Relaxed structures: amorphous SiO2/HfO2 with an oxide layer of 50% B and 50% Ta

Each slab has the added oxide between SiO2 below and HfO2 above. Learned potentials melted, quenched and relaxed it. DFT then relaxed only its middle, for up to 12 steps.

A slab (B4Hf24O112Si24Ta4), relaxed in r2SCAN:
168
Lattice="10.5 0 0 0 10.5 0 0 0 29" pbc="T T F"
O 1.498 8.148 5.078
O 4.139 8.991 5.208
O 9.318 9.075 5.18
O 6.758 9.815 5.447
O 3.448 6.298 5.498
Si 2.994 7.885 5.681
Si 0.307 8.926 5.869
O 0.81 10.486 5.972
Si 5.265 9.789 6.134
Si 8.231 9.89 6.106
O 5.073 0.924 6.308
O 8.931 0.849 6.497
O 4.364 3.748 6.538
O 0.397 2.699 6.75
Si 3.603 5.219 6.759
Si 0.012 1.104 6.861
Si 4.455 2.186 7.145
O 2.082 4.79 7.189
O 2.952 1.601 7.344
O 2.825 8.132 7.289
O 10.45 8.149 7.287
O 5.263 8.869 7.511
O 8.076 9.159 7.539
Si 1.056 3.74 7.859
O 4.382 6.175 7.866
O 8.307 6.559 7.958
Si 4.171 7.804 8.147
Si 9.045 8.014 8.117
O 0.596 0.721 8.359
O 5.297 2.321 8.544
Si 2.056 1.378 8.677
O 6.665 4.502 8.659
O 10.365 4.466 8.665
O 1.754 2.937 9.058
Si 7.401 5.874 9.13
Si 6.211 3.163 9.525
O 4.052 7.976 9.729
O 9.402 8.114 9.723
O 6.445 7.001 9.812
O 3.072 1.074 9.941
O 7.569 2.328 9.912
Si 9.941 4.787 10.179
O 8.422 5.347 10.251
O 5.049 3.159 10.701
O 0.26 6.047 10.812
Si 5.223 7.508 10.762
O 9.855 3.373 10.97
Si 4.013 1.912 11.05
Si 9.995 7.48 11.117
Si 8.468 2.556 11.254
O 4.95 0.765 11.717
O 5.471 8.783 11.726
O 4.8 6.329 11.763
O 0.539 8.525 11.761
O 8.854 1.262 12.137
O 7.44 3.475 12.065
O 2.92 9.592 12.134
O 3.093 2.476 12.249
O 8.79 7.184 12.208
Si 4.489 9.883 12.398
O 0.763 0.517 12.675
Si 1.402 9.532 12.679
B 8.552 6.079 12.985
O 7.246 5.535 13.119
B 7.189 4.122 13.197
Si 9.99 1.275 13.325
O 4.583 4.314 13.52
Si 3.28 3.334 13.606
O 9.549 5.438 13.648
O 1.959 4.238 13.716
Ta 4.824 6.21 13.675
O 3.106 7.059 13.655
O 10.276 2.787 13.793
O 4.632 9.939 14.021
O 1.342 9.056 14.225
O 6.924 3.466 14.339
O 6.056 7.56 14.299
O 9.493 0.542 14.684
Ta 0.318 4.387 14.723
O 3.475 2.366 14.908
Si 2.632 6.692 15.205
O 6.988 10.043 15.319
O 1.18 6.04 15.371
Si 5.376 10.112 15.424
B 1.724 9.168 15.507
O 4.043 5.967 15.564
O 7.283 5.975 15.861
Ta 6.976 7.773 15.997
B 3.824 1.821 16.1
Hf 7.443 3.997 16.131
O 2.454 8.095 16.086
O 4.897 0.952 16.152
O 1.318 3.48 16.155
O 9.349 4.165 16.172
Hf 8.602 0.297 16.362
O 8.676 8.553 16.448
O 1.458 10.089 16.439
O 5.226 8.797 16.467
O 7.948 2.102 17.046
O 3.24 2.077 17.316
Ta 1.833 3.344 17.908
O 6.866 7.453 17.982
O 9.886 10.276 17.994
O 0.126 2.183 18.125
O 7.293 4.529 18.139
Hf 1.871 8.978 18.13
O 3.13 4.664 18.205
O 7.109 10.028 18.244
O 3.631 10.086 18.308
Hf 9.093 3.466 18.445
O 0.248 4.687 18.377
Hf 8.749 8.632 18.611
Hf 5.149 8.696 18.628
O 3.272 7.598 18.671
O 0.272 7.758 18.657
O 5.391 1.951 19.479
Hf 0.001 0.851 19.659
Hf 3.669 1.045 19.66
O 2.01 2.183 19.658
Hf 3.673 5.855 19.715
Hf 6.958 5.873 19.665
Hf 6.995 0.87 19.759
O 8.697 1.994 19.806
Hf 10.486 6.064 19.779
O 8.623 7.118 19.893
O 5.375 7.181 19.916
O 1.595 10.009 19.957
O 5.312 4.722 20.221
O 8.868 4.68 20.178
O 8.852 9.934 20.242
O 5.346 9.973 20.227
O 1.804 5.307 20.328
O 3.541 0.68 21.848
O 0.058 5.937 21.848
O 0.056 0.688 21.853
O 7.061 0.682 21.852
O 3.557 5.933 21.851
O 7.039 5.936 21.853
O 3.55 3.404 22.034
O 7.046 3.41 22.04
O 0.056 8.66 22.04
O 3.554 8.656 22.042
O 7.058 8.66 22.05
O 0.051 3.414 22.05
Hf 1.804 4.527 22.331
Hf 5.296 4.529 22.335
Hf 8.798 4.525 22.333
Hf 1.805 9.777 22.333
Hf 5.304 9.771 22.332
Hf 8.808 9.779 22.339
Hf 0.052 1.941 23.437
Hf 3.548 1.94 23.429
Hf 7.049 1.943 23.431
Hf 0.056 7.193 23.431
Hf 3.553 7.189 23.435
Hf 7.052 7.189 23.437
O 1.8 0.649 23.809
O 5.298 0.649 23.795
O 8.806 0.651 23.81
O 1.805 5.9 23.803
O 5.298 5.897 23.813
O 8.801 5.9 23.799
O 1.805 3.091 23.86
O 5.296 3.09 23.86
O 8.794 3.09 23.859
O 1.803 8.342 23.861
O 5.303 8.339 23.862
O 8.808 8.339 23.862

A slab (B4Hf24O112Si24Ta4), relaxed in r2SCAN:
168
Lattice="10.5 0 0 0 10.5 0 0 0 29" pbc="T T F"
O 9.98 6.447 5.193
O 8.835 9.25 5.214
O 1.002 4.284 5.539
O 8.344 1.584 5.62
Si 9.176 7.733 5.831
O 8.813 4.104 5.934
O 4.013 0.08 5.995
O 3.7 4.014 5.956
Si 10.143 5.045 6.033
O 7.734 7.048 6.024
O 5.351 8.254 5.987
Si 8.335 0.041 6.142
O 2.123 1.965 6.06
O 6.27 3.27 6.205
Si 2.203 3.553 6.365
O 1.362 9.98 6.418
Si 7.845 2.907 6.456
O 6.756 10.362 6.482
Si 2.582 0.539 6.647
O 5.545 5.747 6.575
Si 5.262 9.753 6.611
Si 6.294 7.138 6.704
Si 5.084 4.227 6.773
O 10.095 8.07 7.128
O 9.394 0.018 7.398
Si 0.196 9.522 7.483
O 10.331 5.324 7.636
O 1.98 3.914 7.953
O 7.871 2.614 8.07
O 2.798 0.661 8.246
O 4.989 9.603 8.198
O 4.756 4.007 8.342
O 6.611 7.559 8.252
Si 0.583 4.335 8.682
O 10.26 2.956 8.855
O 0.914 9.46 8.932
Si 6.081 8.813 9.184
Si 8.754 2.773 9.399
Si 2.067 10.464 9.516
O 7.215 9.869 9.687
Si 4.69 4.482 9.832
O 5.624 5.773 9.86
O 8.352 4.201 10.103
O 0.684 5.088 10.105
O 1.42 1.108 10.448
O 8.634 1.466 10.353
O 3.239 4.967 10.389
O 3.05 9.632 10.485
O 5.601 8.173 10.628
O 5.297 3.341 10.757
Si 7.613 0.328 10.943
Si 5.793 6.658 11.191
O 2.475 7.488 11.229
O 6.342 1.162 11.501
B 2.81 8.789 11.538
Si 0.481 4.648 11.645
Si 8.124 4.816 11.61
Si 3.022 6.026 11.604
O 7.245 6.184 11.726
O 0.458 3.05 11.793
Si 1.495 1.812 11.885
Si 6.136 2.688 11.95
O 2.953 2.462 12.202
O 9.584 5.205 12.213
O 4.536 6.257 12.193
O 8.132 9.996 12.239
O 7.473 3.514 12.32
O 1.761 5.327 12.488
O 2.844 9.224 12.83
O 1.224 0.812 13.125
O 5.29 2.769 13.301
Si 3.736 2.628 13.611
Si 8.043 10.06 13.891
O 6.638 5.179 14.334
O 6.578 0.045 14.444
O 9.165 0.612 14.375
O 3.221 3.933 14.402
Ta 2.26 10.224 14.397
O 3.6 1.245 14.465
O 0.435 3.498 14.514
O 5.55 7.399 14.63
O 8.444 8.658 14.594
O 2.593 6.782 14.804
Ta 1.633 4.84 14.914
B 5.868 6.126 14.931
B 1.359 7.384 14.861
O 1.082 8.701 14.944
O 0.313 6.504 14.985
O 8.288 2.983 15.328
Hf 9.996 1.981 15.436
O 3.726 9.544 15.6
O 1.222 0.676 15.743
Hf 5.293 0.588 15.79
Ta 6.8 3.931 15.849
O 5.532 2.583 15.913
O 5.284 5.648 16.145
Hf 9.363 7.89 16.131
O 8.491 5.908 16.202
Hf 4.195 7.475 16.163
O 1.702 4.661 16.685
O 6.293 0.407 17.449
O 10.252 1.961 17.488
O 10.11 9.409 17.47
O 7.393 4.032 17.636
O 7.938 7.84 17.642
O 3.005 1.672 17.734
O 2.793 6.968 17.687
Hf 1.354 0.588 17.83
O 5.022 8.188 17.767
O 10.203 6.876 17.883
Ta 8.294 5.72 18.047
Hf 1.29 5.72 18.441
O 6.414 5.959 18.71
O 9.728 4.636 18.763
O 4.458 4.465 18.938
O 1.955 9.532 18.859
B 5.168 5.57 19.138
Hf 6.532 8.062 19.25
Hf 9.696 8.461 19.224
Hf 3.3 2.854 19.315
Hf 3.348 8.271 19.301
Hf 6.563 0.646 19.361
Hf 10.082 2.771 19.382
O 1.588 3.998 19.385
O 7.98 9.536 19.557
O 1.204 1.517 19.739
O 8.373 1.714 19.794
O 8.443 6.897 19.84
O 5.193 9.516 19.761
O 4.913 1.703 19.873
O 4.701 6.682 19.892
O 1.495 7.056 19.901
O 3.121 2.878 21.499
O 6.626 2.882 21.501
O 10.123 2.879 21.496
O 3.136 8.132 21.506
O 6.632 8.133 21.511
O 10.127 8.129 21.508
O 3.127 0.356 21.696
O 6.628 0.359 21.703
O 10.128 0.355 21.69
O 3.127 5.609 21.694
O 6.627 5.609 21.701
O 10.128 5.608 21.694
Hf 1.377 1.473 21.98
Hf 4.877 1.474 21.987
Hf 8.379 1.474 21.984
Hf 1.378 6.724 21.989
Hf 4.879 6.725 21.993
Hf 8.379 6.728 21.994
Hf 3.124 4.138 23.08
Hf 6.626 4.139 23.085
Hf 10.125 4.138 23.079
Hf 3.129 9.39 23.088
Hf 6.629 9.391 23.092
Hf 10.13 9.392 23.086
O 1.374 2.849 23.449
O 1.376 0.042 23.512
O 4.876 0.041 23.517
O 8.383 0.042 23.514
O 4.875 2.848 23.454
O 8.376 2.85 23.453
O 1.376 5.288 23.51
O 4.873 5.288 23.516
O 8.378 5.289 23.514
O 1.381 8.1 23.458
O 4.879 8.101 23.463
O 8.379 8.101 23.466

A slab (B4Hf24O112Si24Ta4), relaxed in r2SCAN:
168
Lattice="10.5 0 0 0 10.5 0 0 0 29" pbc="T T F"
O 6.786 10.088 5.128
O 9.535 0.22 5.334
O 4.285 0.281 5.322
O 1.712 0.873 5.257
O 4.627 8.132 5.388
O 4.343 5.45 5.635
O 7.779 2.079 5.688
O 3.583 2.873 5.68
O 2.183 6.984 5.703
Si 5.308 9.598 5.739
Si 8.001 0.454 5.866
Si 3.167 1.306 5.889
O 9.868 6.897 6.013
Si 0.483 0.132 6.068
Si 3.774 6.914 6.099
O 8.024 4.979 6.279
O 0.832 9.074 6.342
Si 4.42 4.039 6.463
Si 0.841 7.464 6.491
Si 7.532 3.424 6.612
O 5.934 3.531 6.67
Si 8.569 6.41 6.902
O 7.524 7.674 7.144
O 5.565 9.463 7.336
O 7.997 10.326 7.396
O 0.487 0.898 7.515
O 3.092 1.121 7.494
O 3.866 6.94 7.744
Si 7.041 9.083 7.898
O 8.294 2.97 7.963
O 3.903 4.361 7.977
O 1.005 6.893 8.015
O 9.058 6.115 8.412
Si 1.804 0.98 8.46
Si 3.947 5.738 8.85
O 6.478 1.181 9.126
Si 10.359 6.772 9.158
Si 7.763 2.183 9.365
O 1.681 2.319 9.389
O 6.856 9.064 9.466
O 2.006 10.328 9.549
O 5.372 5.94 9.654
O 10.266 8.279 9.793
O 9.057 1.385 9.921
O 2.837 5.829 10.008
O 4.409 10.165 9.997
Si 5.999 10.373 9.977
O 0.157 5.785 10.398
O 7.178 2.955 10.738
Si 3.021 10.119 10.927
Si 1.781 2.378 10.994
Si 5.626 6.23 11.227
Si 0.381 8.823 11.221
Si 9.619 1.203 11.439
O 2.655 3.642 11.383
O 2.004 8.887 11.412
Si 2.909 5.208 11.518
O 6.572 10.41 11.496
O 7.125 5.746 11.605
O 5.608 7.803 11.646
O 10.198 10.219 11.623
O 2.667 1.146 11.689
O 0.314 2.291 11.663
Si 0.225 6.117 11.991
O 4.418 5.503 12.059
Si 7.084 2.376 12.294
O 10.394 7.67 12.279
O 4.021 9.919 12.429
O 8.436 1.49 12.501
O 1.741 5.798 12.46
O 9.572 5.214 12.664
Ta 5.824 9.257 12.806
Si 7.987 5.229 12.856
O 5.728 1.846 12.976
O 7.466 3.72 13.237
O 7.666 9.052 13.622
Hf 3.819 1.252 13.721
O 3.402 3.188 13.97
O 7.594 5.992 14.228
O 5.566 7.831 14.361
O 5.099 10.076 14.598
B 3.981 4.181 14.672
O 5.331 4.206 14.828
Ta 7.705 7.808 14.991
B 4.861 8.798 15.081
O 2.751 0.995 15.335
O 3.271 5.222 15.274
Ta 7.095 3.811 15.416
O 9.041 3.507 15.485
O 9.507 7.619 15.494
O 1.348 7.195 15.878
O 3.898 8.398 15.936
O 6.741 2.238 16.286
B 0.098 7.471 16.347
Ta 3.216 6.697 16.443
O 6.936 8.607 16.453
B 9.687 3.125 16.622
O 0.453 2.698 16.667
O 7.124 5.077 16.716
Hf 2.004 1.528 17.12
O 4.66 6.194 17.627
O 10.397 7.729 17.685
O 3.095 2.987 17.876
O 8.935 3.158 17.855
O 0.537 0.138 17.957
O 3.014 10.367 18.045
O 8.332 0.122 18.094
Hf 7.178 1.847 18.25
O 2.471 7.171 18.163
O 7.766 7.093 18.467
Hf 1.486 8.959 18.499
Hf 7.006 9.049 18.487
O 5.857 0.413 18.707
Hf 6.68 5.356 18.668
O 5.929 3.357 18.805
O 5.256 8.525 19.342
O 0.062 5.407 19.429
Hf 9.7 0.268 19.63
Hf 3.988 3.606 19.558
Hf 3.939 6.914 19.63
Hf 9.478 7.049 19.594
Hf 4.165 10.416 19.648
Hf 9.774 3.609 19.738
O 0.309 1.947 19.842
O 0.148 8.855 19.933
O 5.307 5.496 20.026
O 8.196 1.883 20.071
O 8.13 5.134 20.078
O 2.833 5.208 20.11
O 2.838 8.803 20.129
O 8.141 8.945 20.133
O 3.397 1.754 20.165
O 9.334 0.048 21.768
O 4.085 0.051 21.77
O 9.335 3.55 21.767
O 4.085 3.554 21.771
O 9.334 7.049 21.768
O 4.085 7.053 21.77
O 6.805 0.05 21.963
O 1.556 0.052 21.965
O 1.556 3.55 21.966
O 6.807 3.549 21.965
O 6.806 7.049 21.963
O 1.557 7.052 21.965
Hf 7.919 1.8 22.25
Hf 7.92 5.3 22.25
Hf 2.669 1.801 22.254
Hf 2.669 5.303 22.254
Hf 2.671 8.802 22.253
Hf 7.919 8.8 22.25
Hf 0.083 0.049 23.354
Hf 5.333 0.049 23.355
Hf 0.082 3.549 23.354
Hf 5.334 3.55 23.355
Hf 0.082 7.049 23.353
Hf 5.333 7.049 23.354
O 4.035 1.803 23.728
O 9.285 1.802 23.725
O 4.035 5.306 23.73
O 9.285 5.301 23.726
O 4.036 8.802 23.729
O 9.285 8.8 23.725
O 1.227 1.799 23.778
O 6.478 1.799 23.776
O 1.226 5.3 23.776
O 6.478 5.299 23.776
O 1.227 8.8 23.777
O 6.479 8.799 23.773

A slab (B4Hf24O112Si24Ta4), relaxed in r2SCAN:
168
Lattice="10.5 0 0 0 10.5 0 0 0 29" pbc="T T F"
O 10.209 9.089 5.197
O 7.659 10.104 5.188
O 9.969 1.146 5.285
O 5.818 1.536 5.302
O 5.078 9.391 5.262
O 4.571 6.675 5.378
O 2.568 8.235 5.398
O 1.618 2.688 5.548
O 4.926 4.071 5.749
Si 9.177 10.267 5.718
Si 6.171 0 5.763
O 2.42 5.132 5.789
O 7.561 3.459 5.937
Si 4.148 8.184 5.852
Si 1.2 8.951 5.912
O 1.77 10.483 5.923
Si 0.911 1.338 6.054
Si 6.017 2.934 6.141
Si 4.015 5.354 6.167
Si 1.333 4.062 6.382
O 10.188 4.301 6.389
Si 8.727 3.839 7.026
O 0.701 8.116 7.216
O 6.209 0.022 7.393
O 9.097 10.41 7.358
O 4.386 8.223 7.474
O 0.667 1.459 7.653
O 5.759 2.565 7.712
O 4.184 5.686 7.775
O 1.819 3.884 7.904
O 8.077 5.046 7.887
O 8.884 2.545 7.999
Si 9.695 1.157 8.244
Si 5.887 1.155 8.503
Si 4.749 7.035 8.535
O 6.361 6.863 8.745
Si 0.97 7.788 8.75
O 1.52 6.266 8.892
Si 7.372 5.708 9.174
O 4.532 0.953 9.308
Si 1.474 4.694 9.333
O 10.123 8.233 9.45
O 2.101 8.724 9.461
O 7.089 0.863 9.571
O 9.646 0.744 9.801
O 4.104 7.196 10.004
O 8.337 6.585 10.086
O 6.733 4.604 10.187
O 2.49 3.932 10.312
O 0.147 4.786 10.339
Si 8.263 0.312 10.552
Si 9.148 7.843 10.641
Si 3.14 8.343 10.64
Si 4.269 0.647 10.87
O 8.301 9.206 10.919
O 4.092 9.567 11.042
O 2.932 1.445 11.2
Si 2.627 2.97 11.607
Si 7.093 4.649 11.783
Si 10.079 5.41 11.765
O 9.963 7.056 11.822
O 5.456 1.065 11.857
O 8.075 1.104 11.944
O 8.674 4.668 11.987
O 2.391 7.931 12.018
O 3.837 3.706 12.359
O 6.598 3.304 12.514
O 6.476 6.004 12.458
Si 6.724 1.691 12.629
O 1.367 2.746 12.584
O 0.381 4.986 13.12
B 2.771 8.243 13.316
B 4.339 3.764 13.615
Si 0.5 3.474 13.732
O 4.087 7.917 13.662
Ta 5.822 7.184 13.799
O 6.999 8.595 13.85
O 9.635 2.579 14.012
O 4.547 5.035 14.121
O 6.75 1.201 14.174
O 1.96 8.841 14.208
O 4.538 2.644 14.364
O 10.124 9.432 14.468
B 0.944 9.645 14.756
Hf 8.274 9.551 15.203
O 1.016 3.379 15.277
O 6.123 6.602 15.51
O 1.347 0.134 15.636
Ta 5.546 1.63 15.707
Ta 9.892 2.29 15.917
O 4.067 0.637 16.046
Hf 4.723 5.133 16.095
O 6.731 0.094 16.329
O 9.099 0.648 16.338
O 6.039 3.511 16.252
O 8.626 3.428 16.543
O 8.293 8.108 16.495
O 3.506 6.618 16.694
O 3.244 3.95 16.75
Hf 2.565 10.447 17.262
O 3.889 8.835 17.543
O 0.439 2.321 17.687
B 3.592 7.495 17.677
O 5.773 1.805 17.927
O 5.922 5.49 17.887
O 1.222 9.11 17.897
Hf 7.185 3.664 18.001
O 0.945 5.181 17.96
Hf 7.52 7.119 18.029
Ta 2.007 3.614 18.051
O 2.807 1.761 18.245
Hf 7.346 0.312 18.265
O 6.566 8.877 18.36
O 8.4 5.169 18.611
O 8.23 2.177 18.932
O 3.733 7.096 19.035
O 9.144 7.456 19.091
O 9.119 10.337 19.068
Hf 0.082 8.916 19.416
Hf 10.114 1.715 19.518
Hf 4.48 1.808 19.515
O 3.397 3.891 19.454
Hf 10.231 5.598 19.458
Hf 4.912 8.908 19.496
O 3.693 10.464 19.522
Hf 4.829 5.404 19.619
O 6.013 3.681 19.9
O 6.136 0.253 19.988
O 0.606 3.588 19.956
O 6.13 7.034 20.028
O 0.891 0.249 20.064
O 0.933 7.117 20.065
O 4.904 1.899 21.644
O 10.153 1.897 21.64
O 4.907 5.398 21.643
O 10.158 5.4 21.643
O 4.907 8.9 21.645
O 10.156 8.902 21.643
O 2.182 1.899 21.842
O 7.432 1.898 21.84
O 2.186 5.397 21.841
O 7.435 5.398 21.838
O 2.185 8.899 21.841
O 7.433 8.899 21.847
Hf 1.071 0.147 22.126
Hf 6.321 0.148 22.13
Hf 1.071 3.648 22.127
Hf 6.321 3.648 22.127
Hf 1.073 7.148 22.127
Hf 6.322 7.148 22.129
Hf 3.656 1.898 23.231
Hf 8.908 1.897 23.228
Hf 3.659 5.397 23.23
Hf 8.908 5.397 23.228
Hf 3.659 8.898 23.23
Hf 8.911 8.897 23.231
O 4.955 0.15 23.602
O 10.206 0.149 23.6
O 4.954 3.647 23.6
O 10.204 3.648 23.598
O 4.955 7.146 23.601
O 10.206 7.149 23.599
O 2.513 0.149 23.653
O 7.765 0.15 23.655
O 2.512 3.649 23.656
O 7.763 3.648 23.651
O 2.515 7.149 23.652
O 7.764 7.145 23.655

A slab (B4Hf24O112Si24Ta4), relaxed in r2SCAN:
168
Lattice="10.5 0 0 0 10.5 0 0 0 30" pbc="T T F"
O 7.376 3.233 5.379
O 6.539 0.26 5.787
Si 7.037 1.801 6.164
O 9.09 5.178 6.279
O 6.461 5.6 6.333
Si 7.638 4.477 6.42
O 8.537 1.467 6.692
O 10.352 9.984 6.748
O 4.227 7.091 6.793
O 5.668 2.308 6.904
O 6.605 8.215 6.851
O 0.634 2.072 6.972
O 10.481 7.232 7.007
Si 6.073 9.755 7.003
O 4.453 9.65 7.14
Si 5.798 6.813 7.162
Si 9.944 0.983 7.278
O 2.06 8.692 7.274
O 3.15 3.108 7.369
O 0.946 4.693 7.381
Si 10.15 5.696 7.404
Si 0.469 8.68 7.524
Si 3.575 8.362 7.61
Si 1.544 3.213 7.71
O 7.687 3.846 7.918
Si 4.573 2.698 8.03
O 6.627 10.364 8.419
O 5.784 6.479 8.769
O 9.738 0.863 8.879
O 5.279 3.87 8.944
O 9.519 5.755 8.897
O 4.537 1.378 8.985
O 0.088 8.867 9.106
O 3.736 7.984 9.199
O 1.504 2.949 9.297
Si 6.876 3.673 9.302
Si 5.978 0.838 9.551
O 6.973 2.125 9.794
Si 4.687 6.864 9.903
Si 10.316 10.267 9.899
O 7.465 4.786 10.313
Si 8.789 5.747 10.339
O 1.141 0.49 10.485
O 3.805 5.628 10.5
Si 1.455 2.075 10.675
O 8.497 7.279 10.799
O 5.788 0.111 10.972
O 9.22 9.859 11.001
O 5.439 7.517 11.172
O 2.834 2.153 11.502
O 9.733 5.146 11.469
O 0.308 2.758 11.585
Si 9.199 8.409 11.722
O 1.737 4.964 12.036
Si 3.299 5.321 12.024
Si 0.302 4.241 12.224
O 0.143 8.061 12.361
Si 5.415 0.07 12.552
O 4.072 4.065 12.732
Si 4.815 7.736 12.654
O 3.566 6.712 12.838
O 4.408 9.306 12.792
Si 3.561 2.516 12.905
O 4.789 1.469 13.048
O 8.395 8.608 13.131
O 6.728 10.259 13.46
O 5.955 7.329 13.702
O 10.416 4.105 13.768
B 7.417 9.189 13.891
O 2.569 2.39 14.19
Hf 10.432 8.091 14.347
O 9.434 6.435 14.614
Si 9.804 4.929 15.009
B 6.466 7.464 14.991
O 1.728 7.744 14.986
O 7.271 8.581 15.139
O 9.891 9.864 15.118
B 2.967 7.443 15.45
O 8.567 4.143 15.626
O 3.281 6.111 15.738
O 3.893 8.401 15.721
Si 2.519 2.315 15.834
O 6.106 3.398 15.886
O 6.219 6.543 15.929
O 0.525 5.047 16.097
O 3.252 0.966 16.295
O 3.336 3.683 16.336
Hf 5.152 5.01 16.54
O 8.653 1.486 16.557
O 1.091 2.388 16.59
O 6.025 10.472 16.564
Ta 7.655 3.1 16.946
Hf 4.176 9.917 16.937
Ta 9.286 10.137 16.881
Ta 2.079 5.12 17.081
O 9.744 8.227 17.25
B 6.527 0.28 17.819
O 1.623 6.736 17.993
O 6.563 1.736 18.148
O 6.411 4.566 18.119
O 0.003 0.195 18.191
O 9.071 3.745 18.183
O 3.946 5.577 18.156
O 7.791 10.117 18.181
Hf 0.253 2.325 18.505
O 3.063 9.203 18.493
O 1.711 4.061 18.611
O 5.428 10.313 18.805
Ta 10.285 7.459 18.964
Hf 3.193 7.16 19.375
O 5.343 7.288 19.549
O 1.945 1.651 19.564
O 9.102 1.869 19.698
O 9.801 5.836 19.658
O 9.027 8.467 19.852
Hf 5.641 1.745 19.985
O 4.302 3.231 19.973
Hf 5.582 5.01 19.967
O 1.25 8.116 20.014
Hf 8.947 10.449 20.145
Hf 8.784 4.056 20.237
Hf 2.161 10.053 20.231
O 6.879 3.221 20.406
Hf 5.395 9.071 20.449
O 0.274 3.504 20.517
Hf 2.28 3.491 20.465
O 3.53 5.602 20.742
O 7.017 0.276 20.816
O 4.005 0.504 20.816
O 7.299 5.634 20.806
O 0.309 0.145 20.889
O 3.585 8.512 20.885
O 2.008 4.441 22.439
O 5.502 4.442 22.438
O 9.005 4.447 22.433
O 2.003 9.692 22.436
O 5.511 9.694 22.434
O 9.002 9.694 22.436
O 2.004 1.717 22.636
O 5.508 1.717 22.63
O 9.006 1.722 22.621
O 2.008 6.967 22.632
O 5.505 6.969 22.628
O 9.005 6.97 22.629
Hf 0.253 0.605 22.92
Hf 3.755 0.605 22.919
Hf 7.258 0.602 22.919
Hf 0.255 5.856 22.919
Hf 3.756 5.852 22.924
Hf 7.254 5.854 22.919
Hf 2.005 3.19 24.023
Hf 5.507 3.187 24.021
Hf 9.005 3.189 24.015
Hf 2.006 8.439 24.019
Hf 5.507 8.438 24.019
Hf 9.004 8.439 24.02
O 0.25 2.041 24.447
O 3.757 2.039 24.447
O 7.26 2.038 24.444
O 0.254 4.482 24.391
O 3.755 4.48 24.398
O 7.254 4.479 24.389
O 0.255 7.29 24.445
O 3.757 7.291 24.447
O 7.254 7.288 24.446
O 0.25 9.732 24.392
O 3.756 9.732 24.388
O 7.255 9.731 24.395
